Relaxed structures from a DFT study of Cu(hfac)2 adsorbed on Al-terminated θ-CuAl2(001) precovered with 21.9 Cu per nm²

They can include metastable forms and reference structures, such as a clean host or a free molecule. Learned potentials proposed many of the starting structures, and made any amorphous part.

A slab (Al80C10Cu71F12H2O4), relaxed in rev-vdW-DF2 with the first 60 atoms held:
179
Lattice="13.5152 0 0 0 13.5152 0 0 0 27.5" pbc="T T F"
Al 2.275 0.068 6
Al 5.474 0.428 6
Al 13.447 2.275 6
Al 3.131 2.635 6
Al 7.681 2.771 6
Al 10.88 3.131 6
Al 5.338 4.978 6
Al 8.537 5.338 6
Al 13.087 5.474 6
Al 2.771 5.834 6
Al 10.744 7.681 6
Al 0.428 8.041 6
Al 4.978 8.177 6
Al 8.177 8.537 6
Al 2.635 10.384 6
Al 5.834 10.744 6
Al 10.384 10.88 6
Al 0.068 11.24 6
Al 8.041 13.087 6
Al 11.24 13.447 6
Cu 0 0 7.218
Cu 9.461 1.352 7.218
Cu 5.406 2.703 7.218
Cu 1.352 4.055 7.218
Cu 10.812 5.406 7.218
Cu 6.758 6.758 7.218
Cu 2.703 8.109 7.218
Cu 12.164 9.461 7.218
Cu 8.109 10.812 7.218
Cu 4.055 12.164 7.218
Al 3.987 0.924 8.435
Al 7.186 1.284 8.435
Al 11.736 1.419 8.435
Al 1.419 1.779 8.435
Al 9.393 3.627 8.435
Al 12.591 3.987 8.435
Al 3.627 4.122 8.435
Al 6.826 4.482 8.435
Al 1.284 6.33 8.435
Al 4.482 6.69 8.435
Al 9.033 6.826 8.435
Al 12.232 7.186 8.435
Al 6.69 9.033 8.435
Al 9.889 9.393 8.435
Al 0.924 9.529 8.435
Al 4.122 9.889 8.435
Al 12.096 11.736 8.435
Al 1.779 12.096 8.435
Al 6.33 12.232 8.435
Al 9.529 12.591 8.435
Cu 0 0 9.653
Cu 9.461 1.352 9.653
Cu 5.406 2.703 9.653
Cu 1.352 4.055 9.653
Cu 10.812 5.406 9.653
Cu 6.758 6.758 9.653
Cu 2.703 8.109 9.653
Cu 12.164 9.461 9.653
Cu 8.109 10.812 9.653
Cu 4.055 12.164 9.653
Al 11.219 13.389 10.6
Al 2.253 0.027 10.682
Al 2.798 5.848 10.676
Al 0.435 8.076 10.729
Al 4.957 8.148 10.682
Al 5.821 10.809 10.711
Al 3.216 2.745 10.753
Al 7.692 2.692 10.775
Al 5.515 4.943 10.825
Al 8.581 5.444 10.817
Al 13.105 5.375 10.772
Al 2.577 10.441 10.792
Al 5.47 0.481 10.868
Al 13.502 2.254 10.92
Al 10.873 3.132 10.883
Al 8.191 8.511 10.945
Al 10.346 10.804 10.897
Al 0.015 11.241 10.878
Al 8.008 13.04 10.859
Al 10.808 7.671 10.993
Cu 2.627 8.198 12.101
Cu 4.06 12.24 12.11
Cu 9.416 1.177 12.18
Cu 10.795 5.396 12.209
Cu 12.21 9.461 12.234
Cu 7.957 10.717 12.207
Cu 0.083 13.418 12.233
Cu 5.407 2.772 12.28
Cu 1.489 3.886 12.265
Cu 6.702 6.808 12.257
Cu 2.652 1.342 12.626
Cu 3.893 4.998 12.621
Cu 12.944 6.954 12.601
Cu 5.696 9.338 12.614
Cu 7.589 4.18 12.68
Cu 11.03 12.523 12.798
Al 11.743 1.458 12.927
Al 12.776 4.44 13.443
Al 1.782 6.171 13.386
Al 3.388 10.166 13.43
Al 4.531 7.377 13.543
Al 10.023 9.915 13.494
Al 4.822 0.637 13.602
Al 7.457 1.798 13.592
Al 8.71 6.169 13.646
Al 2.072 12.645 13.624
Al 9.957 3.457 13.681
Al 0.725 8.859 13.724
Al 6.035 11.566 13.659
Al 8.621 12.647 13.695
Al 0.701 1.949 13.832
Al 13.074 11.373 13.784
Al 7.5 8.66 13.981
Al 3.406 3.176 14.135
Al 5.821 5.01 14.18
Al 11.212 6.84 14.26
Cu 10.123 0.934 14.821
Cu 11.931 9.197 14.878
Cu 12.589 0.082 14.996
Cu 0.055 6.683 15.022
Cu 12.169 2.576 15.086
Cu 1.117 4.258 15.14
Cu 3.497 5.512 15.095
Cu 2.764 8.16 15.126
Cu 5.043 9.557 15.105
Cu 10.763 11.821 15.114
Cu 6.484 0.023 15.193
Cu 2.999 1.012 15.245
Cu 5.657 2.531 15.231
Cu 7.884 4.052 15.193
Cu 1.768 10.664 15.157
Cu 4.069 12.099 15.204
Cu 9.45 8.105 15.358
Cu 8.723 10.464 15.55
Cu 12.081 4.87 15.876
Cu 7.452 6.478 15.856
Cu 5.134 7.211 15.926
Cu 1.28 12.962 15.949
Cu 8.048 1.747 16.021
Cu 9.74 5.623 15.979
Cu 10.059 3.203 16.128
Cu 6.492 11.281 16.126
Cu 8.63 12.834 16.146
Cu 0.819 1.891 16.205
Cu 12.978 11.253 16.209
Cu 0.572 8.771 16.284
Cu 7.043 8.837 16.38
Cu 2.997 3.281 16.531
Cu 5.777 4.745 16.585
Cu 11.585 7.266 16.64
Cu 1.818 6.253 16.685
O 13.003 10.028 17.817
O 2.975 5.072 18.039
O 0.683 7.417 17.958
O 3.957 2.393 18.094
C 13.019 7.101 18.415
C 12.037 9.417 18.395
F 10.834 11.488 18.375
F 13.506 4.746 18.458
C 4.117 5.312 18.535
F 3.732 7.682 18.509
C 4.961 2.974 18.564
C 5.199 4.388 18.632
C 11.951 8.025 18.629
F 5.958 0.809 18.806
F 9.699 9.69 18.9
C 10.913 10.285 18.984
F 7.276 2.533 19.078
H 6.081 4.713 19.186
C 12.936 5.761 19.158
C 4.286 6.681 19.232
H 11.095 7.671 19.205
C 6.01 2.07 19.258
F 11.665 5.395 19.447
F 5.58 7.003 19.458
F 0.095 5.857 20.33
F 11.159 10.513 20.3
F 3.654 6.641 20.427
F 5.772 2.052 20.593

A slab (Al80C10Cu71F12H2O4), relaxed in rev-vdW-DF2 with the first 60 atoms held:
179
Lattice="13.5152 0 0 0 13.5152 0 0 0 27.5" pbc="T T F"
Al 2.275 0.068 6
Al 5.474 0.428 6
Al 13.447 2.275 6
Al 3.131 2.635 6
Al 7.681 2.771 6
Al 10.88 3.131 6
Al 5.338 4.978 6
Al 8.537 5.338 6
Al 13.087 5.474 6
Al 2.771 5.834 6
Al 10.744 7.681 6
Al 0.428 8.041 6
Al 4.978 8.177 6
Al 8.177 8.537 6
Al 2.635 10.384 6
Al 5.834 10.744 6
Al 10.384 10.88 6
Al 0.068 11.24 6
Al 8.041 13.087 6
Al 11.24 13.447 6
Cu 0 0 7.218
Cu 9.461 1.352 7.218
Cu 5.406 2.703 7.218
Cu 1.352 4.055 7.218
Cu 10.812 5.406 7.218
Cu 6.758 6.758 7.218
Cu 2.703 8.109 7.218
Cu 12.164 9.461 7.218
Cu 8.109 10.812 7.218
Cu 4.055 12.164 7.218
Al 3.987 0.924 8.435
Al 7.186 1.284 8.435
Al 11.736 1.419 8.435
Al 1.419 1.779 8.435
Al 9.393 3.627 8.435
Al 12.591 3.987 8.435
Al 3.627 4.122 8.435
Al 6.826 4.482 8.435
Al 1.284 6.33 8.435
Al 4.482 6.69 8.435
Al 9.033 6.826 8.435
Al 12.232 7.186 8.435
Al 6.69 9.033 8.435
Al 9.889 9.393 8.435
Al 0.924 9.529 8.435
Al 4.122 9.889 8.435
Al 12.096 11.736 8.435
Al 1.779 12.096 8.435
Al 6.33 12.232 8.435
Al 9.529 12.591 8.435
Cu 0 0 9.653
Cu 9.461 1.352 9.653
Cu 5.406 2.703 9.653
Cu 1.352 4.055 9.653
Cu 10.812 5.406 9.653
Cu 6.758 6.758 9.653
Cu 2.703 8.109 9.653
Cu 12.164 9.461 9.653
Cu 8.109 10.812 9.653
Cu 4.055 12.164 9.653
Al 3.13 2.568 10.567
Al 13.107 5.512 10.616
Al 4.988 8.205 10.619
Al 5.415 4.974 10.701
Al 2.794 5.835 10.675
Al 11.218 13.427 10.657
Al 7.614 2.695 10.763
Al 8.535 5.453 10.764
Al 0.472 8.095 10.82
Al 2.596 10.42 10.813
Al 5.86 10.842 10.762
Al 2.215 13.461 10.772
Al 5.468 0.456 10.867
Al 13.509 2.226 10.899
Al 8.193 8.546 10.932
Al 10.362 10.807 10.901
Al 0.016 11.21 10.905
Al 8.046 13.069 10.891
Al 10.744 3.166 10.978
Al 10.782 7.654 10.966
Cu 2.826 8.2 12.117
Cu 4.077 12.2 12.123
Cu 9.357 1.31 12.249
Cu 5.219 2.723 12.204
Cu 6.639 6.933 12.219
Cu 8.022 10.782 12.229
Cu 0.005 13.4 12.242
Cu 1.705 3.812 12.259
Cu 10.784 5.425 12.271
Cu 12.18 9.377 12.273
Cu 2.843 1.424 12.627
Cu 8.507 3.925 12.616
Cu 4.044 5.192 12.651
Cu 13.019 6.723 12.693
Cu 5.492 9.317 12.668
Cu 10.934 12.501 12.842
Al 12.807 4.025 12.917
Al 11.72 1.43 13.041
Al 1.878 6.186 13.34
Al 6.277 4.723 13.528
Al 8.795 6.343 13.496
Al 3.312 10.209 13.522
Al 4.87 0.58 13.625
Al 7.322 1.924 13.621
Al 0.771 8.852 13.571
Al 10.061 10.11 13.61
Al 2.069 12.699 13.598
Al 6.044 11.54 13.689
Al 12.994 11.342 13.775
Al 8.575 12.825 13.768
Al 0.85 1.797 13.909
Al 4.657 7.28 13.886
Al 7.501 8.846 13.896
Al 11.376 7.71 14.122
Al 3.535 3.396 14.196
Al 10.188 3.531 14.195
Cu 1.034 4.232 14.804
Cu 11.962 5.309 14.802
Cu 12.679 0.172 15.054
Cu 10.249 1.005 15.077
Cu 12.327 2.747 15.1
Cu 3.094 1.171 15.249
Cu 0.45 6.711 15.239
Cu 2.609 8.267 15.195
Cu 4.965 9.572 15.193
Cu 1.626 10.715 15.168
Cu 10.733 12.017 15.239
Cu 4.024 12.121 15.236
Cu 6.511 13.509 15.227
Cu 7.832 4.011 15.257
Cu 5.568 2.356 15.441
Cu 3.044 5.758 15.44
Cu 7.167 6.464 15.443
Cu 9.281 8.04 15.37
Cu 5.281 4.804 15.791
Cu 9.655 5.635 15.761
Cu 8.801 10.437 15.812
Cu 11.179 9.669 15.897
Cu 1.403 13.044 15.937
Cu 8.068 1.726 16.03
Cu 0.007 9.001 15.955
Cu 6.521 11.249 16.141
Cu 12.96 11.438 16.215
Cu 0.888 1.99 16.29
Cu 4.918 7.292 16.251
Cu 6.996 8.781 16.324
Cu 8.628 12.836 16.255
Cu 10.03 3.188 16.541
Cu 3.127 3.446 16.542
Cu 11.666 7.258 16.46
Cu 13.127 4.389 16.837
O 11.279 3.827 17.942
O 0.534 2.655 18.149
O 0.77 5.517 18.096
O 11.544 6.563 18.247
C 1.798 2.736 18.44
C 2.553 3.947 18.537
C 1.925 5.231 18.491
F 2.41 7.58 18.55
F 1.855 0.344 18.732
F 3.75 1.419 18.97
H 3.526 3.892 19.031
C 2.409 1.506 19.141
F 4.048 6.239 19.094
C 2.698 6.406 19.14
C 11.282 3.859 19.229
F 11.504 1.492 19.413
C 11.787 6.247 19.436
F 9.512 2.353 19.651
F 13.086 8.219 19.746
C 10.837 2.554 19.906
C 11.629 4.961 20
F 2.347 6.496 20.445
C 12.198 7.414 20.363
F 2.178 1.609 20.475
F 11.107 8.16 20.67
H 11.737 4.843 21.075
F 11 2.572 21.244
F 12.749 6.991 21.522

A slab (Al80C10Cu71F12H2O4), relaxed in rev-vdW-DF2 with the first 60 atoms held:
179
Lattice="13.5152 0 0 0 13.5152 0 0 0 27.5" pbc="T T F"
Al 2.275 0.068 6
Al 5.474 0.428 6
Al 13.447 2.275 6
Al 3.131 2.635 6
Al 7.681 2.771 6
Al 10.88 3.131 6
Al 5.338 4.978 6
Al 8.537 5.338 6
Al 13.087 5.474 6
Al 2.771 5.834 6
Al 10.744 7.681 6
Al 0.428 8.041 6
Al 4.978 8.177 6
Al 8.177 8.537 6
Al 2.635 10.384 6
Al 5.834 10.744 6
Al 10.384 10.88 6
Al 0.068 11.24 6
Al 8.041 13.087 6
Al 11.24 13.447 6
Cu 0 0 7.218
Cu 9.461 1.352 7.218
Cu 5.406 2.703 7.218
Cu 1.352 4.055 7.218
Cu 10.812 5.406 7.218
Cu 6.758 6.758 7.218
Cu 2.703 8.109 7.218
Cu 12.164 9.461 7.218
Cu 8.109 10.812 7.218
Cu 4.055 12.164 7.218
Al 3.987 0.924 8.435
Al 7.186 1.284 8.435
Al 11.736 1.419 8.435
Al 1.419 1.779 8.435
Al 9.393 3.627 8.435
Al 12.591 3.987 8.435
Al 3.627 4.122 8.435
Al 6.826 4.482 8.435
Al 1.284 6.33 8.435
Al 4.482 6.69 8.435
Al 9.033 6.826 8.435
Al 12.232 7.186 8.435
Al 6.69 9.033 8.435
Al 9.889 9.393 8.435
Al 0.924 9.529 8.435
Al 4.122 9.889 8.435
Al 12.096 11.736 8.435
Al 1.779 12.096 8.435
Al 6.33 12.232 8.435
Al 9.529 12.591 8.435
Cu 0 0 9.653
Cu 9.461 1.352 9.653
Cu 5.406 2.703 9.653
Cu 1.352 4.055 9.653
Cu 10.812 5.406 9.653
Cu 6.758 6.758 9.653
Cu 2.703 8.109 9.653
Cu 12.164 9.461 9.653
Cu 8.109 10.812 9.653
Cu 4.055 12.164 9.653
Al 3.112 2.576 10.595
Al 5.332 4.999 10.636
Al 8.51 5.325 10.648
Al 4.984 8.261 10.57
Al 13.105 5.46 10.655
Al 2.743 5.853 10.679
Al 11.275 0.015 10.789
Al 5.51 0.422 10.844
Al 7.619 2.689 10.802
Al 0.47 8.078 10.828
Al 2.588 10.402 10.814
Al 10.393 10.807 10.785
Al 5.908 10.876 10.795
Al 2.242 13.46 10.756
Al 0 2.223 10.914
Al 8.184 8.595 10.921
Al 0.019 11.225 10.933
Al 8.112 13.103 10.921
Al 10.784 3.141 10.978
Al 10.791 7.635 10.98
Cu 2.826 8.184 12.132
Cu 4.051 12.122 12.117
Cu 5.155 2.714 12.181
Cu 1.581 3.888 12.222
Cu 6.496 7.054 12.197
Cu 12.177 9.38 12.247
Cu 8.121 10.922 12.243
Cu 0.053 13.49 12.241
Cu 9.393 1.378 12.316
Cu 10.805 5.385 12.292
Cu 2.564 1.464 12.643
Cu 8.615 4.001 12.633
Cu 4.016 5.223 12.63
Cu 12.997 6.692 12.693
Cu 5.266 9.365 12.662
Cu 10.456 12.306 12.707
Al 12.676 3.811 12.962
Al 8.852 6.793 13.016
Al 6.338 4.747 13.263
Al 1.834 6.189 13.352
Al 4.729 0.598 13.527
Al 11.564 0.838 13.616
Al 7.235 1.966 13.55
Al 0.697 8.841 13.582
Al 10.063 9.988 13.587
Al 3.172 10.209 13.581
Al 6.011 11.575 13.649
Al 2.027 12.678 13.601
Al 12.814 11.456 13.716
Al 7.368 9.042 13.838
Al 4.571 7.275 13.939
Al 8.447 12.982 13.913
Al 0.682 1.639 14.144
Al 3.364 3.42 14.117
Al 11.434 7.663 14.193
Al 10.112 3.172 14.254
Cu 0.958 4.179 14.784
Cu 11.932 5.184 14.84
Cu 7.083 6.604 14.914
Cu 9.54 5.614 15.047
Cu 6.345 0.035 15.226
Cu 3.072 1.182 15.232
Cu 7.628 4.039 15.171
Cu 0.365 6.673 15.245
Cu 9.218 8.084 15.199
Cu 4.882 9.601 15.206
Cu 1.456 10.721 15.156
Cu 3.998 12.161 15.217
Cu 10.702 12.157 15.192
Cu 5.472 2.424 15.312
Cu 12.293 2.762 15.308
Cu 2.508 8.293 15.262
Cu 5.196 4.952 15.429
Cu 2.895 5.795 15.5
Cu 8.763 10.497 15.727
Cu 10.287 1.096 15.828
Cu 12.621 0.314 15.862
Cu 11.112 9.671 15.876
Cu 7.961 1.756 15.952
Cu 13.421 8.944 15.983
Cu 1.395 13.045 15.976
Cu 6.475 11.262 16.094
Cu 6.955 8.782 16.239
Cu 12.871 11.409 16.206
Cu 4.865 7.325 16.269
Cu 8.525 12.862 16.341
Cu 0.944 2.08 16.486
Cu 3.401 3.476 16.498
Cu 11.595 7.096 16.5
Cu 9.705 3.521 16.587
Cu 13.295 4.663 16.884
O 1.186 5.367 18.231
O 10.713 6.517 18.166
O 1.381 2.358 18.369
O 12.257 3.97 18.442
C 3.162 3.99 18.544
C 2.376 5.199 18.541
C 9.815 5.713 18.492
F 3.204 0.355 18.601
C 2.6 2.679 18.567
C 9.868 4.284 18.566
F 7.397 5.647 18.568
F 8.35 7.617 18.598
C 11.105 3.568 18.707
F 4.407 6.535 18.754
F 2.488 7.587 18.788
F 11.92 1.321 18.913
F 4.83 1.786 18.902
H 4.185 4.088 18.913
H 8.991 3.808 19.012
C 8.483 6.337 19
C 3.511 1.556 19.127
C 3.091 6.447 19.144
F 9.804 1.624 19.371
C 11.036 2.194 19.43
F 8.461 6.325 20.354
F 3.335 1.475 20.468
F 3.091 6.362 20.491
F 11.34 2.371 20.737

A slab (Al80C10Cu71F12H2O4), relaxed in rev-vdW-DF2 with the first 60 atoms held:
179
Lattice="13.5152 0 0 0 13.5152 0 0 0 27.5" pbc="T T F"
Al 2.275 0.068 6
Al 5.474 0.428 6
Al 13.447 2.275 6
Al 3.131 2.635 6
Al 7.681 2.771 6
Al 10.88 3.131 6
Al 5.338 4.978 6
Al 8.537 5.338 6
Al 13.087 5.474 6
Al 2.771 5.834 6
Al 10.744 7.681 6
Al 0.428 8.041 6
Al 4.978 8.177 6
Al 8.177 8.537 6
Al 2.635 10.384 6
Al 5.834 10.744 6
Al 10.384 10.88 6
Al 0.068 11.24 6
Al 8.041 13.087 6
Al 11.24 13.447 6
Cu 0 0 7.218
Cu 9.461 1.352 7.218
Cu 5.406 2.703 7.218
Cu 1.352 4.055 7.218
Cu 10.812 5.406 7.218
Cu 6.758 6.758 7.218
Cu 2.703 8.109 7.218
Cu 12.164 9.461 7.218
Cu 8.109 10.812 7.218
Cu 4.055 12.164 7.218
Al 3.987 0.924 8.435
Al 7.186 1.284 8.435
Al 11.736 1.419 8.435
Al 1.419 1.779 8.435
Al 9.393 3.627 8.435
Al 12.591 3.987 8.435
Al 3.627 4.122 8.435
Al 6.826 4.482 8.435
Al 1.284 6.33 8.435
Al 4.482 6.69 8.435
Al 9.033 6.826 8.435
Al 12.232 7.186 8.435
Al 6.69 9.033 8.435
Al 9.889 9.393 8.435
Al 0.924 9.529 8.435
Al 4.122 9.889 8.435
Al 12.096 11.736 8.435
Al 1.779 12.096 8.435
Al 6.33 12.232 8.435
Al 9.529 12.591 8.435
Cu 0 0 9.653
Cu 9.461 1.352 9.653
Cu 5.406 2.703 9.653
Cu 1.352 4.055 9.653
Cu 10.812 5.406 9.653
Cu 6.758 6.758 9.653
Cu 2.703 8.109 9.653
Cu 12.164 9.461 9.653
Cu 8.109 10.812 9.653
Cu 4.055 12.164 9.653
Al 3.14 2.609 10.607
Al 8.548 5.361 10.647
Al 11.224 13.395 10.616
Al 2.758 5.812 10.668
Al 0.473 8.035 10.72
Al 4.974 8.119 10.668
Al 5.491 0.432 10.828
Al 5.388 4.963 10.771
Al 13.083 5.321 10.77
Al 2.633 10.382 10.839
Al 5.826 10.797 10.754
Al 2.204 13.473 10.755
Al 13.456 2.217 10.864
Al 7.691 2.769 10.893
Al 10.854 3.124 10.876
Al 10.801 7.649 10.939
Al 8.117 8.568 10.932
Al 10.356 10.823 10.889
Al 0.057 11.196 10.879
Al 8.039 13.08 10.88
Cu 9.401 1.283 12.224
Cu 5.362 2.727 12.154
Cu 1.428 3.83 12.152
Cu 10.797 5.347 12.209
Cu 2.893 8.165 12.224
Cu 12.161 9.433 12.191
Cu 8.022 10.834 12.215
Cu 3.985 12.276 12.175
Cu 0.015 13.375 12.211
Cu 6.617 6.809 12.267
Cu 2.772 1.411 12.607
Cu 12.933 6.876 12.565
Cu 4.075 5.833 12.669
Cu 5.439 9.294 12.674
Cu 10.892 12.56 12.815
Al 11.786 1.457 12.941
Cu 8.257 4.626 12.876
Al 9.071 7.032 13.015
Al 1.71 6.092 13.317
Al 0.728 8.864 13.442
Al 4.929 0.716 13.543
Al 12.809 4.508 13.494
Al 6.065 11.67 13.541
Al 7.44 2.081 13.595
Al 10.058 10.166 13.595
Al 3.297 10.294 13.586
Al 10.159 3.401 13.784
Al 3.408 3.551 13.783
Al 5.946 4.701 13.764
Al 12.85 11.28 13.81
Al 1.955 12.831 13.806
Al 8.579 12.867 13.773
Al 0.819 2.022 13.865
Al 11.492 7.846 14.137
Al 7.443 9.095 14.053
Al 5.019 7.354 14.362
Cu 12.871 0.077 14.81
Cu 7.393 6.558 14.862
Cu 10.303 1.012 14.978
Cu 2.497 8.236 15.014
Cu 1.397 10.711 15.021
Cu 3.147 1.259 15.117
Cu 12.301 2.585 15.123
Cu 9.842 5.667 15.108
Cu 0.164 6.634 15.083
Cu 5.142 9.709 15.105
Cu 6.543 0.147 15.181
Cu 3.184 5.776 15.237
Cu 10.774 12.073 15.22
Cu 4.234 12.281 15.161
Cu 5.573 2.606 15.301
Cu 7.816 4.079 15.274
Cu 1.077 4.236 15.278
Cu 9.35 8.113 15.3
Cu 12.08 4.901 15.868
Cu 13.458 8.919 15.874
Cu 11.188 9.713 15.922
Cu 8.88 10.501 15.868
Cu 8.156 1.793 15.98
Cu 6.645 11.367 16.016
Cu 5.494 5.117 16.119
Cu 10.091 3.352 16.169
Cu 3.328 3.479 16.192
Cu 8.674 12.919 16.237
Cu 1.02 1.899 16.282
Cu 2.048 12.878 16.286
Cu 11.556 7.235 16.406
Cu 12.911 11.458 16.381
Cu 7.141 8.781 16.46
Cu 3.288 10.274 16.544
Cu 4.237 7.603 16.63
O 0.946 0.537 17.802
O 2.081 11.399 17.83
O 5.508 6.343 17.861
O 4.369 9.032 18.117
F 12.245 1.979 18.303
F 7.708 4.862 18.313
C 6.534 6.957 18.315
C 0.921 11.112 18.324
C 13.448 13.419 18.268
F 1.374 8.752 18.363
C 6.652 8.356 18.542
C 13.351 12.019 18.462
C 5.548 9.255 18.554
F 11.094 0.161 18.717
F 8.894 6.657 18.724
F 5.117 11.61 18.651
C 12.305 0.749 18.857
C 7.675 6.086 18.874
H 12.47 11.657 18.993
H 7.557 8.69 19.052
C 0.826 9.773 19.07
C 5.722 10.59 19.302
F 13.069 9.426 19.371
F 7.019 10.928 19.485
F 12.52 0.917 20.189
F 7.473 5.915 20.208
F 1.515 9.864 20.232
F 5.147 10.49 20.524

A slab (Al80Cu70), relaxed in rev-vdW-DF2 with the first 60 atoms held:
150
Lattice="13.5152 0 0 0 13.5152 0 0 0 27.5" pbc="T T F"
Al 2.275 0.068 6
Al 5.474 0.428 6
Al 13.447 2.275 6
Al 3.131 2.635 6
Al 7.681 2.771 6
Al 10.88 3.131 6
Al 5.338 4.978 6
Al 8.537 5.338 6
Al 13.087 5.474 6
Al 2.771 5.834 6
Al 10.744 7.681 6
Al 0.428 8.041 6
Al 4.978 8.177 6
Al 8.177 8.537 6
Al 2.635 10.384 6
Al 5.834 10.744 6
Al 10.384 10.88 6
Al 0.068 11.24 6
Al 8.041 13.087 6
Al 11.24 13.447 6
Cu 0 0 7.218
Cu 9.461 1.352 7.218
Cu 5.406 2.703 7.218
Cu 1.352 4.055 7.218
Cu 10.812 5.406 7.218
Cu 6.758 6.758 7.218
Cu 2.703 8.109 7.218
Cu 12.164 9.461 7.218
Cu 8.109 10.812 7.218
Cu 4.055 12.164 7.218
Al 3.987 0.924 8.435
Al 7.186 1.284 8.435
Al 11.736 1.419 8.435
Al 1.419 1.779 8.435
Al 9.393 3.627 8.435
Al 12.591 3.987 8.435
Al 3.627 4.122 8.435
Al 6.826 4.482 8.435
Al 1.284 6.33 8.435
Al 4.482 6.69 8.435
Al 9.033 6.826 8.435
Al 12.232 7.186 8.435
Al 6.69 9.033 8.435
Al 9.889 9.393 8.435
Al 0.924 9.529 8.435
Al 4.122 9.889 8.435
Al 12.096 11.736 8.435
Al 1.779 12.096 8.435
Al 6.33 12.232 8.435
Al 9.529 12.591 8.435
Cu 0 0 9.653
Cu 9.461 1.352 9.653
Cu 5.406 2.703 9.653
Cu 1.352 4.055 9.653
Cu 10.812 5.406 9.653
Cu 6.758 6.758 9.653
Cu 2.703 8.109 9.653
Cu 12.164 9.461 9.653
Cu 8.109 10.812 9.653
Cu 4.055 12.164 9.653
Al 3.13 2.603 10.612
Al 4.981 8.183 10.641
Al 5.389 4.976 10.696
Al 2.744 5.841 10.708
Al 0.466 8.06 10.737
Al 11.226 13.44 10.653
Al 5.489 0.431 10.832
Al 7.628 2.704 10.772
Al 13.085 5.356 10.777
Al 8.542 5.461 10.8
Al 2.601 10.392 10.819
Al 5.849 10.821 10.768
Al 2.21 13.479 10.775
Al 13.479 2.276 10.935
Al 10.777 7.664 10.926
Al 8.193 8.543 10.915
Al 10.378 10.845 10.904
Al 0.024 11.22 10.883
Al 8.055 13.063 10.882
Al 10.754 3.184 10.968
Cu 4.041 12.196 12.123
Cu 9.375 1.29 12.236
Cu 5.258 2.694 12.158
Cu 1.588 3.902 12.232
Cu 6.664 6.904 12.227
Cu 2.822 8.12 12.153
Cu 12.181 9.381 12.225
Cu 8.021 10.775 12.226
Cu 13.513 13.433 12.228
Cu 10.852 5.461 12.263
Cu 8.606 3.871 12.642
Cu 2.765 1.435 12.662
Cu 4.052 5.286 12.668
Cu 13.127 6.864 12.66
Cu 5.496 9.295 12.691
Cu 10.95 12.659 12.891
Al 11.757 1.587 13.01
Al 6.287 4.659 13.508
Al 3.296 10.201 13.506
Al 4.87 0.595 13.564
Al 7.352 1.904 13.613
Al 12.952 4.535 13.556
Al 1.926 6.118 13.565
Al 8.796 6.247 13.576
Al 0.766 8.859 13.585
Al 10.1 10.139 13.579
Al 2.007 12.735 13.642
Al 12.959 11.31 13.717
Al 6.026 11.535 13.676
Al 8.558 12.806 13.75
Al 0.811 2.047 13.886
Al 7.547 8.814 13.857
Al 4.703 7.279 13.976
Al 11.271 7.585 13.962
Al 3.511 3.401 14.065
Al 10.403 3.765 14.19
Cu 12.803 0.113 14.871
Cu 10.242 1.008 14.979
Cu 6.471 0.011 15.21
Cu 3.151 1.13 15.247
Cu 7.896 4.023 15.202
Cu 0.206 6.654 15.183
Cu 2.594 8.276 15.22
Cu 4.934 9.597 15.215
Cu 1.618 10.691 15.163
Cu 10.747 12.029 15.238
Cu 4.014 12.126 15.21
Cu 5.57 2.443 15.35
Cu 12.326 2.576 15.269
Cu 7.113 6.445 15.429
Cu 9.288 8.017 15.385
Cu 0.941 4.246 15.546
Cu 5.117 4.896 15.675
Cu 2.855 5.846 15.826
Cu 11.205 9.665 15.823
Cu 8.815 10.43 15.768
Cu 12.007 4.907 15.947
Cu 8.056 1.722 16.02
Cu 9.647 5.647 15.956
Cu 0.025 8.956 15.994
Cu 1.481 12.983 16.031
Cu 6.531 11.258 16.117
Cu 12.984 11.426 16.169
Cu 8.612 12.837 16.214
Cu 1.034 1.876 16.293
Cu 4.874 7.335 16.329
Cu 11.589 7.29 16.344
Cu 6.991 8.784 16.27
Cu 10.028 3.169 16.417
Cu 3.153 3.374 16.392
